Relaxed surfaces of CaY2CF4 (R-3m)

Miller indices refer to the conventional cell with roughly a = 3.7 Å, c = 57.3 Å. A slab's termination, or an adsorbate's site, needn't be the most stable one. Unless it was free, the lattice is the bulk crystal's, which may come from another functional.

A (0001) slab (2 C, 2 Ca, 8 F and 4 Y atoms), relaxed in r2SCAN with the first 7 atoms held:
16
Lattice="3.7074 0 0 -1.8537 3.2107 0 0 0 32.8744" pbc="T T F"
F 1.854 1.07 12.486
F 0 0 13.885
Y 1.854 1.07 14.968
C 0 2.14 16.313
Y 0 0 17.662
F 1.854 1.07 18.721
F 0 0 20.213
F 0 0 7.613
Y 1.854 1.07 8.709
C 0 2.14 10.06
Y 0 0 11.403
Ca 1.854 1.07 21.087
F 0 2.14 21.933
F 1.854 1.07 23.497
Ca 0 2.14 24.344
F 0 0 25.215

A (01-18) slab (8 C, 8 Ca, 32 F and 16 Y atoms), relaxed in r2SCAN:
64
Lattice="3.7074 0 0 0 20.9008 0 0 0 26.3861" pbc="T T F"
F 0 13.641 7.553
F 1.854 17.07 7.781
F 1.854 6.739 8.029
F 0 20.615 8.183
Y 1.854 12.314 8.41
Ca 0 15.896 8.472
Y 0 5.337 8.742
Ca 1.854 19.372 8.788
C 0 10.744 8.879
C 1.854 3.746 9.137
Y 1.854 9.039 9.162
F 1.854 14.643 9.197
Y 0 2.024 9.379
F 0 18.129 9.442
F 0 7.603 9.653
F 1.854 0.602 9.853
F 1.854 12.497 10.665
F 0 15.808 10.798
F 0 5.461 11.003
F 1.854 19.216 11.115
Y 0 11.065 11.242
Y 1.854 3.999 11.498
C 1.854 9.385 11.639
Ca 1.854 14.635 11.561
Ca 0 17.991 11.774
C 0 2.299 11.857
Y 0 7.742 12.051
Y 1.854 0.643 12.236
F 0 13.42 12.253
F 1.854 6.293 12.52
F 1.854 16.789 12.483
F 0 20.118 12.754
F 0 11.161 13.632
F 1.854 4.086 13.866
F 1.854 14.491 13.903
Y 1.854 9.736 14.15
F 0 17.859 14.133
Y 0 2.637 14.335
C 0 8.08 14.529
Ca 0 13.288 14.612
C 1.854 0.994 14.747
Ca 1.854 16.645 14.825
Y 1.854 6.38 14.888
Y 0 20.214 15.144
F 1.854 12.064 15.271
F 0 4.918 15.384
F 0 15.471 15.588
F 1.854 18.782 15.721
F 1.854 9.777 16.534
F 0 2.776 16.733
F 0 13.151 16.945
Y 0 8.354 17.007
Y 1.854 1.34 17.224
C 1.854 6.633 17.249
F 1.854 16.636 17.189
C 0 20.536 17.507
Y 0 5.042 17.644
Ca 1.854 11.908 17.598
Ca 0 15.384 17.914
Y 1.854 18.965 17.976
F 0 10.664 18.203
F 1.854 3.64 18.357
F 1.854 14.21 18.605
F 0 17.639 18.833

A (0 1 -1 11) slab (8 C, 8 Ca, 32 F and 16 Y atoms), relaxed in r2SCAN with the first 26 atoms held:
64
Lattice="3.7074 0 0 1.8537 22.4083 0 0 0 26.5545" pbc="T T F"
F 1.854 11.046 11.202
F 3.707 5.095 11.301
Ca 3.707 9.741 11.654
F 3.707 18.117 11.795
F 1.854 8.461 12.122
Y 1.854 16.633 12.137
F 3.707 2.701 12.339
C 3.707 14.926 12.34
Y 1.854 13.217 12.543
Y 1.854 1.237 12.693
F 3.707 11.753 12.897
C 1.854 21.936 12.895
F 1.854 5.993 13.114
Y 3.707 20.229 13.099
F 1.854 18.745 13.441
Ca 3.707 4.713 13.581
F 3.707 9.359 13.934
F 1.854 3.408 14.033
Ca 1.854 8.054 14.386
F 1.854 16.43 14.527
F 3.707 6.774 14.854
Y 3.707 14.946 14.869
F 1.854 1.014 15.071
C 1.854 13.239 15.072
Y 3.707 11.53 15.275
Y 1.854 21.959 15.425
F 1.854 9.703 7.509
Ca 3.707 8.437 8.155
F 1.854 7.142 8.42
F 3.707 12.907 8.388
Ca 1.854 11.62 8.873
F 1.854 19.763 8.982
F 3.707 10.312 9.393
F 1.854 4.233 9.534
Y 3.707 18.278 9.534
Y 3.707 14.94 9.837
C 1.854 16.664 9.759
Y 3.707 2.816 10.095
F 1.854 13.482 10.18
C 1.854 1.197 10.318
F 3.707 7.72 10.312
Y 1.854 21.882 10.393
Ca 1.854 6.346 10.696
F 3.707 20.396 10.708
F 1.854 10.033 15.629
C 3.707 20.239 15.6
Y 1.854 18.497 15.763
F 3.707 4.34 15.862
F 3.707 17.005 16.118
Ca 1.854 3.016 16.362
F 1.854 7.679 16.697
F 3.707 1.779 16.777
Ca 3.707 6.343 17.17
F 3.707 14.743 17.25
C 3.707 11.525 17.65
Y 1.854 13.256 17.586
F 1.854 5.08 17.697
Y 1.854 9.894 17.873
F 1.854 21.588 17.898
Y 3.707 20.178 18.011
C 1.854 18.436 18.129
Y 3.707 16.85 18.39
F 3.707 8.451 18.469
F 1.854 15.351 18.975

A (01-15) slab (8 C, 8 Ca, 32 F and 16 Y atoms), relaxed in r2SCAN:
64
Lattice="3.7074 0 0 1.8537 19.8034 0 0 0 27.5981" pbc="T T F"
Y 3.707 4.408 8.058
F 3.707 15.307 8.219
F 1.854 18.801 8.196
F 3.707 6.575 8.326
F 1.854 11.935 8.421
C 1.854 3.043 8.555
Ca 3.707 17.621 8.953
Ca 1.854 14.22 9.072
Y 3.707 1.301 9.151
Y 3.707 10.724 9.463
F 1.854 0.062 9.73
F 1.854 16.525 9.761
F 3.707 13.099 9.954
C 1.854 9.244 10.112
F 3.707 4.897 10.242
Y 3.707 7.554 10.451
Y 1.854 3.631 10.921
F 1.854 6.217 11.319
F 3.707 17.813 11.278
F 1.854 14.44 11.392
C 3.707 2 11.465
F 3.707 11.161 11.695
Ca 1.854 16.709 12.106
Y 1.854 0.451 12.168
Ca 3.707 13.386 12.306
Y 1.854 9.807 12.409
F 1.854 18.915 12.813
F 3.707 15.626 12.953
F 1.854 4.157 13.143
C 3.707 8.208 13.09
F 1.854 12.3 13.141
Y 1.854 6.646 13.629
Y 3.707 2.746 13.969
C 1.854 1.184 14.508
F 3.707 5.235 14.455
F 1.854 16.896 14.457
F 3.707 13.569 14.645
F 1.854 10.281 14.785
Y 1.854 19.389 15.189
Ca 3.707 15.81 15.292
Y 3.707 8.941 15.43
Ca 1.854 12.487 15.492
F 3.707 18.035 15.903
C 1.854 7.392 16.133
F 1.854 14.756 16.206
F 3.707 3.176 16.279
F 3.707 11.383 16.321
Y 3.707 5.761 16.677
Y 1.854 1.838 17.147
F 1.854 4.495 17.356
C 3.707 0.148 17.486
F 3.707 16.097 17.644
F 1.854 12.671 17.837
F 3.707 9.33 17.868
Y 3.707 18.472 18.135
Y 1.854 8.091 18.448
Ca 1.854 14.976 18.526
Ca 3.707 11.575 18.645
C 3.707 6.349 19.044
F 1.854 17.26 19.178
F 1.854 2.818 19.272
F 1.854 10.395 19.402
F 3.707 13.889 19.379
Y 1.854 4.984 19.54
